Relaxed structures: amorphous Hf58La34Al8 oxide

A learned potential made each cell by melting and quenching, and DFT then relaxed it at 0 K.

A cell of the glass, with its volume free (Al3Hf21La13O66), relaxed in r2SCAN+rVV10:
103
Lattice="11.3256 0 0 0 11.3256 0 0 0 11.3256" pbc="T T T"
Hf 2.889 1.695 0.12
Hf 3.001 9.021 0.225
La 6.546 0.567 0.517
O 4.683 2.267 0.486
Hf 5.998 4.134 0.54
O 10.906 5.52 0.517
O 7.772 9.841 0.523
La 2.653 5.563 0.637
O 1.453 7.744 0.69
O 6.763 5.931 1.135
O 4.779 9.358 1.095
La 0.03 3.105 1.354
O 9.156 3.472 1.635
O 10.18 7.895 1.818
O 11.207 0.679 1.925
O 2.319 1.663 2.006
O 6.622 2.85 1.951
O 4.62 4.657 1.995
La 9.639 10.249 2.014
La 9.109 5.776 2.264
O 2.446 9.825 2.255
O 8.006 0.606 2.395
O 1.505 4.767 2.462
O 3.598 7.044 2.674
O 5.523 0.133 2.753
Hf 5.587 6.361 2.843
La 0.865 7.737 3.044
Hf 1.327 0.055 3.148
La 4.482 2.362 3.095
Hf 8.25 2.566 3.159
Hf 4.354 9.884 3.186
O 5.808 8.403 3.318
O 7.48 6.642 3.739
O 0.068 9.815 3.741
O 11.044 3.154 3.956
O 10.712 5.908 3.963
O 3.229 0.296 4.134
O 8.274 9.585 4.142
Hf 7.14 0.056 4.337
O 8.383 4.236 4.297
Hf 1.164 4.509 4.404
Al 7.196 8.219 4.425
O 9.121 1.103 4.52
O 6.577 2.069 4.462
Al 3.522 6.863 4.468
O 2.736 3.23 4.742
O 4.928 5.804 4.676
O 1.943 6.382 4.894
O 3.582 8.599 4.85
O 0.835 0.858 4.97
O 5.504 10.402 5.169
Hf 10.499 2.011 5.553
Hf 9.648 5.267 5.704
Hf 2.717 1.457 5.754
La 6.381 4.059 6.007
La 10.072 9.84 6.002
O 6.694 8.093 6.124
O 0.251 4.858 6.285
O 4.582 1.597 6.433
O 9.942 7.214 6.373
Hf 4.842 8.762 6.418
O 7.65 11.26 6.377
O 9.476 3.299 6.638
O 7.96 5.375 6.9
O 0.704 9.189 7.133
O 2.329 0.073 7.207
O 10.504 0.682 7.164
O 1.309 2.424 7.215
La 1.15 6.863 7.213
Hf 5.971 0.433 7.266
O 3.797 7.255 7.322
Al 0.798 0.81 7.765
O 6.685 2.351 7.765
O 4.812 4.362 7.838
O 4.668 10.167 7.775
La 8.144 7.376 8.063
O 9.735 9.538 8.335
La 8.892 2.507 8.831
O 2.217 5.334 8.907
Hf 4.306 6.061 8.911
Hf 1.493 3.494 9.016
Hf 3.297 11.132 8.978
Hf 5.183 2.861 9.142
O 6.16 6.63 9.149
Hf 0.394 9.503 9.1
O 5.258 0.748 9.25
O 7.051 9.316 9.214
O 3.11 2.071 9.306
O 1.029 0.205 9.374
O 0.274 7.5 9.355
O 10.968 3.214 9.495
O 2.468 9.322 9.554
Hf 8.72 10.015 10.022
O 8.422 0.628 10.143
O 6.848 3.121 10.318
O 4.542 4.524 10.442
O 8.823 7.516 10.453
O 3.937 7.3 10.723
O 10.617 9.603 10.906
O 1.82 3.401 11.089
La 6.377 8.01 11.072
O 3.262 11.113 11.081
Hf 10.71 7.367 11.177

A cell of the glass, with its volume free (Al3Hf21La11O63), relaxed in r2SCAN+rVV10:
98
Lattice="10.9393 0 0 0 10.9393 0 0 0 10.9393" pbc="T T T"
O 9.269 2.777 0.22
O 6.896 4.225 0.403
O 9.307 5.697 0.397
O 7.409 7.376 0.482
Hf 4.884 4.065 0.776
O 6.41 10.456 0.81
Hf 2.074 2.706 0.921
La 4.007 10.046 1.021
Hf 10.281 4.185 1.252
O 10.084 8.127 1.384
O 2.897 4.556 1.623
Hf 7.567 5.729 1.614
O 9.326 0.361 1.775
O 3.543 7.878 1.837
O 5.205 2.389 1.877
O 2.749 1.11 1.953
La 7.594 2.035 1.994
O 5.548 5.578 2.117
La 7.965 9.258 2.117
O 0.473 2.804 2.283
O 8.664 4.119 2.528
O 0.409 5.577 2.772
Hf 10.771 7.654 3.099
O 8.572 6.607 3.227
O 1.097 9.144 3.189
Hf 4.529 6.979 3.28
La 10.876 0.64 3.432
Al 2.055 4.816 3.39
Hf 4.129 1.641 3.501
O 6.35 8.042 3.521
O 4.495 10.561 3.554
O 3 3.311 3.823
O 7.135 10.759 3.949
O 2.9 6.2 4.029
O 9.521 8.975 4.026
O 8.788 2 4.226
O 5.843 2.456 4.557
La 9.926 4.218 4.709
Hf 7.506 6.773 4.916
Hf 5.771 9.556 4.932
O 2.767 1.122 5.013
O 5.626 5.868 4.954
O 4.184 8.271 4.967
La 2.364 9.719 5.071
O 1.29 4.582 5.15
Hf 7.372 1.211 5.412
O 0.214 2.22 5.366
O 7.85 4.821 5.634
O 0.074 10.461 5.677
Hf 2.257 2.912 5.768
O 9.43 6.898 5.815
Hf 5.959 4.081 5.903
O 7.401 8.577 5.888
Hf 9.397 9.165 6.029
O 5.779 0.063 6.354
O 3.938 4 6.401
O 1.328 8.006 6.419
La 3.125 6.445 6.481
O 8.74 0.165 6.591
Hf 10.592 1.096 6.959
O 6.902 2.426 7.031
Al 9.723 6.554 7.537
O 4.985 7.725 7.516
O 2.736 10.129 7.494
O 1.43 2.174 7.607
O 10.515 5.009 7.77
O 10.01 8.345 7.826
O 3.931 1.862 7.862
O 5.904 4.81 7.852
Hf 5.797 0.973 8.318
Hf 1.088 8.773 8.338
O 9.905 2.375 8.421
O 2.354 4.652 8.39
O 0.356 10.799 8.427
Hf 4.232 3.783 8.618
O 2.691 7.556 8.621
Hf 4.157 9.12 8.699
Hf 0.657 3.728 8.829
O 8.513 6.457 8.838
O 6.209 9.784 8.78
Hf 2.447 0.712 8.902
La 7.899 3.52 9.161
La 6.186 6.816 9.223
O 7.615 0.933 9.544
O 5.78 2.714 9.481
O 4.316 0.168 9.626
O 0.403 7.51 9.881
O 2.226 9.804 9.992
O 4.5 5.335 10.123
Al 7.148 10.27 10.16
O 1.198 1.736 10.269
La 9.974 0.644 10.37
Hf 9.427 7.543 10.428
O 4.559 8.189 10.394
O 8.702 9.463 10.375
O 3.503 2.982 10.498
O 0.819 4.302 10.774
La 2.588 6.704 10.803

A cell of the glass, with its volume free (Al3Hf21La13O66), relaxed in r2SCAN+rVV10:
103
Lattice="11.2908 0 0 0 11.2908 0 0 0 11.2908" pbc="T T T"
O 9.402 3.543 0.139
O 4.553 10.443 0.094
O 7.089 1.773 0.179
Hf 0.15 3.64 0.311
O 0.215 5.614 0.272
O 1.823 8.381 0.324
Hf 4.409 4.824 0.405
O 8.649 6.33 0.358
Hf 9.142 1.396 0.458
O 2.041 2.843 0.635
O 6.916 8.955 0.598
O 8.765 10.744 0.596
O 11.096 1.433 1.084
O 2.226 11.114 1.274
Hf 5.756 7.673 1.421
La 0.016 10.243 1.393
O 10.134 8.281 1.531
Hf 10.219 6.328 1.617
O 4.879 3.481 1.813
La 7.346 3.863 1.812
O 2.957 5.751 1.881
O 5.797 5.728 2.036
Hf 2.279 7.687 2.036
O 6.054 0.021 2.09
O 4.104 8.596 2.099
Hf 4.098 10.769 2.19
O 8.517 1.719 2.336
Hf 1.569 1.812 2.354
O 0.226 3.702 2.453
O 3.532 1.324 2.775
O 0.627 6.574 2.802
O 9.246 5.155 2.979
Al 7.152 0.971 3.144
O 1.408 9.116 3.215
O 6.576 7.742 3.295
Hf 4.408 2.87 3.73
Hf 1.897 5.12 3.664
O 0.793 0.6 3.783
O 6.388 2.427 3.797
Al 10.35 4.039 3.806
O 2.178 3.089 3.881
Hf 5.543 6.171 4.122
O 3.947 4.853 4.247
O 3.961 10.364 4.16
O 7.745 11.175 4.335
O 9.584 2.776 4.691
La 11.074 7.862 4.767
Hf 2.025 10.43 4.818
O 0.167 4.857 4.952
O 2.12 6.604 4.965
La 6.413 9.356 5.011
La 9.765 0.484 5.123
O 4.609 7.566 5.112
O 8.837 8.495 5.324
O 6.304 5.055 5.499
O 0.007 10.04 5.48
O 4.105 2.469 5.682
Al 3.154 7.499 6.082
La 1.343 2.477 6.18
O 2.219 8.952 6.212
La 7.926 3.608 6.312
O 2.305 0.364 6.37
O 8.972 5.771 6.583
La 4.196 4.538 6.937
O 6.219 10.837 6.928
O 6.671 8.094 7.014
O 8.572 1.323 7.109
O 10.512 3.469 7.137
Hf 8.624 7.723 7.129
Hf 10.952 5.424 7.199
O 10.931 7.557 7.164
La 4.392 0.913 7.427
O 11.177 0.889 7.412
O 1.598 5.25 7.571
O 3.79 6.827 7.624
O 5.831 3.12 7.806
La 0.528 9.949 7.814
O 2.833 2.847 7.943
O 9.164 9.577 8.109
Hf 7.717 11.096 8.209
Hf 10.091 2.112 8.53
O 8.3 3.501 8.873
La 5.4 8.054 8.934
O 10.399 5.579 9.145
O 7.881 6.949 9.111
O 3.016 8.975 9.15
O 6.163 0.771 9.349
La 1.868 6.626 9.491
O 2.861 0.673 9.567
O 7.01 9.776 9.644
O 8.995 0.88 9.696
Hf 6.43 2.787 9.718
O 0.412 2.76 9.757
Hf 2.595 2.647 9.906
Hf 8.576 5.256 9.938
O 2.819 4.823 10.312
O 0.513 10.215 10.288
O 4.539 3.026 10.405
La 8.87 8.657 10.645
Hf 2.563 10.251 10.576
O 6.63 4.537 10.832
O 4.843 6.791 11.04
Hf 6.502 10.987 11.258

A cell of the glass, with its volume free (Al3Hf21La13O66), relaxed in r2SCAN+rVV10:
103
Lattice="11.2439 0 0 0 11.2439 0 0 0 11.2439" pbc="T T T"
O 4.462 4.171 0.038
O 1.044 6.809 0.019
Hf 8.703 1.314 0.119
O 9.12 6.566 0.236
La 5.552 6.401 0.289
O 4.081 8.087 0.325
O 1.995 9.812 0.366
O 4.475 1.437 0.623
O 7.055 4.542 0.591
O 7.745 10.766 0.56
La 2.282 4.811 0.736
O 1.348 2.716 0.788
O 10.522 0.86 1.019
O 10.068 9.084 1.03
Hf 5.724 3.006 1.099
Hf 10.838 7.124 1.343
Hf 8.079 8.528 1.44
Hf 5.77 10.892 1.431
La 2.465 0.788 1.499
O 8.92 3.01 1.525
Hf 10.941 2.846 1.801
O 10.721 5.005 1.797
Hf 8.537 5.159 1.853
Hf 2.884 8.537 1.879
O 7.098 6.78 1.995
O 3.659 6.345 2.11
O 4.064 10.182 2.18
O 6.194 1.351 2.473
O 1.035 7.737 2.518
O 6.788 9.464 2.563
O 9.409 7.385 2.825
O 5.208 3.72 2.919
O 1.42 10.54 2.901
O 2.33 4.116 3.09
La 10.385 10.541 3.153
O 0.038 2.099 3.557
O 8.736 0.762 3.724
Hf 3.962 5.176 3.729
O 8.303 4.9 3.761
O 3.43 1.107 3.938
O 3.009 8.357 4.021
Hf 5.29 1.923 4.208
La 7.652 7.242 4.502
O 5.175 6.588 4.609
Hf 2.377 10.474 4.641
La 9.116 2.866 4.7
La 0.753 7.027 4.684
O 8.726 9.599 4.94
Al 7.971 11.198 5.077
O 6.857 2.813 5.195
La 1.757 3.039 5.156
Al 4.375 8.128 5.201
O 0.616 9.391 5.244
O 6.227 0.24 5.31
O 4.373 3.524 5.326
O 10.975 4.459 5.321
O 2.582 5.66 5.269
O 4.041 9.908 5.562
O 1.711 0.639 5.931
O 9.752 7.079 5.905
O 6.163 8.543 5.995
O 8.952 0.632 6.438
Hf 6.014 4.099 6.473
O 7.282 5.765 6.564
Hf 9.999 5.323 6.807
O 3.92 7.606 6.876
La 10.064 9.399 6.864
Hf 5.456 10.364 6.907
O 9.046 3.462 7.204
Hf 2.896 5.812 7.286
O 0.67 6.123 7.281
O 2.547 3.835 7.536
Hf 5.947 7.133 7.527
O 4.86 5.411 7.601
O 0.342 2.324 7.701
Hf 1.737 0.411 7.893
O 3.831 11.194 7.911
Hf 9.716 1.558 8.074
O 6.158 3.097 8.133
O 10.96 11.205 8.193
O 6.51 0.214 8.253
O 8.191 8.822 8.341
O 5.636 8.942 8.531
O 1.605 9.845 8.724
Al 1.474 3.179 8.761
O 9.688 5.703 8.834
O 2.528 6.757 9.055
O 6.879 6.34 9.256
Hf 0.558 6.383 9.341
La 4.814 1.56 9.414
O 2.289 1.704 9.38
O 10.593 8.112 9.401
La 7.797 4.053 9.455
O 8.896 0.109 9.638
Hf 8.67 7.34 9.606
La 3.481 9.026 9.591
Hf 7.145 10.176 9.672
O 0.95 4.461 9.809
O 9.489 2.53 9.899
La 11.224 10.186 10.453
O 5.38 10.606 10.65
O 6.888 2.11 10.836
O 7.322 8.379 10.84

A cell of the glass, with its volume free (Al3Hf21La11O63), relaxed in r2SCAN+rVV10:
98
Lattice="10.9793 0 0 0 10.9793 0 0 0 10.9793" pbc="T T T"
La 7.158 4.318 0.277
La 3.298 5.228 0.367
La 3.361 1.026 0.456
La 10.675 7.118 0.529
O 6.369 6.458 0.813
O 10.657 9.642 0.833
O 4.216 9.443 0.863
Hf 8.569 9.927 1.027
O 6.738 8.872 1.077
O 9.428 0.865 1.3
O 0.951 2.092 1.375
O 9.307 3.477 1.408
O 1.934 10.474 1.583
O 3.446 3.202 1.91
O 8.905 5.917 1.86
Hf 2.673 8.627 1.911
O 6.283 3.1 2.069
Hf 0.242 0.325 2.187
O 0.974 4.815 2.303
Hf 7.358 7.196 2.355
O 9.023 8.436 2.426
O 4.696 0.78 2.46
O 3.277 6.648 2.471
Hf 5.54 9.924 2.454
O 7.343 10.832 2.473
O 0.846 7.861 2.687
Hf 9.998 4.568 2.946
Al 4.83 2.494 2.965
La 8.08 1.896 3.105
Hf 1.738 2.901 3.138
O 6.193 5.936 3.572
O 3.797 9.108 3.57
O 10.573 2.708 3.673
O 6.223 8.409 3.661
O 10.031 10.534 3.67
O 1.42 0.917 3.822
Hf 1.667 6.186 3.795
Hf 10.276 8.535 4.059
O 3.475 2.325 4.266
O 10.654 6.192 4.298
O 8.556 4.49 4.367
Hf 4.631 7.139 4.437
O 5.999 2.644 4.5
O 1.891 4.333 4.68
Hf 6.591 4.56 4.924
O 8.694 7.674 4.975
O 0.963 9.06 5.126
La 3.131 10.883 5.146
O 2.79 6.941 5.171
O 5.564 10.787 5.169
O 4.662 4.981 5.456
La 10.589 0.902 5.593
O 8.202 1.627 5.612
Hf 3.198 3.433 5.973
Hf 9.388 5.955 5.959
La 7.128 9.072 6.021
Hf 6.223 1.396 6.173
O 5.341 7.646 6.191
O 7.442 5.508 6.481
O 9.722 9.688 6.546
O 4.191 1.716 6.8
O 1.522 2.601 6.854
O 10.121 4.376 6.898
O 1.462 10.864 7.018
O 10.838 6.952 7.052
Hf 0.827 8.761 7.118
O 6.243 3.124 7.467
O 7.052 0.208 7.674
O 3.482 4.332 7.8
La 5.334 5.877 7.838
O 10.033 0.954 7.936
La 8.673 2.933 7.859
O 2.575 8.27 7.947
La 1.042 4.917 8.179
O 7.799 8.567 8.25
Hf 1.215 1.3 8.529
Hf 9.182 10.062 8.462
Hf 4.587 2.699 8.75
O 10.938 9.225 9.036
O 0.065 3.062 9.26
O 7.128 5.97 9.323
O 5.489 9.298 9.346
Al 6.377 10.834 9.288
O 2.74 2.279 9.48
Hf 3.53 8.72 9.631
O 2.416 10.546 9.675
O 5.283 1.111 9.8
O 4.322 6.897 9.851
O 8.414 2.659 10.061
O 4.995 4.043 10.141
Hf 6.899 7.771 10.109
O 7.931 10.609 10.131
O 0.247 0.642 10.277
O 1.218 5.625 10.348
Al 0.883 9.922 10.473
O 8.757 8.088 10.747
Hf 10.187 2.323 10.945
O 1.894 8.32 10.962
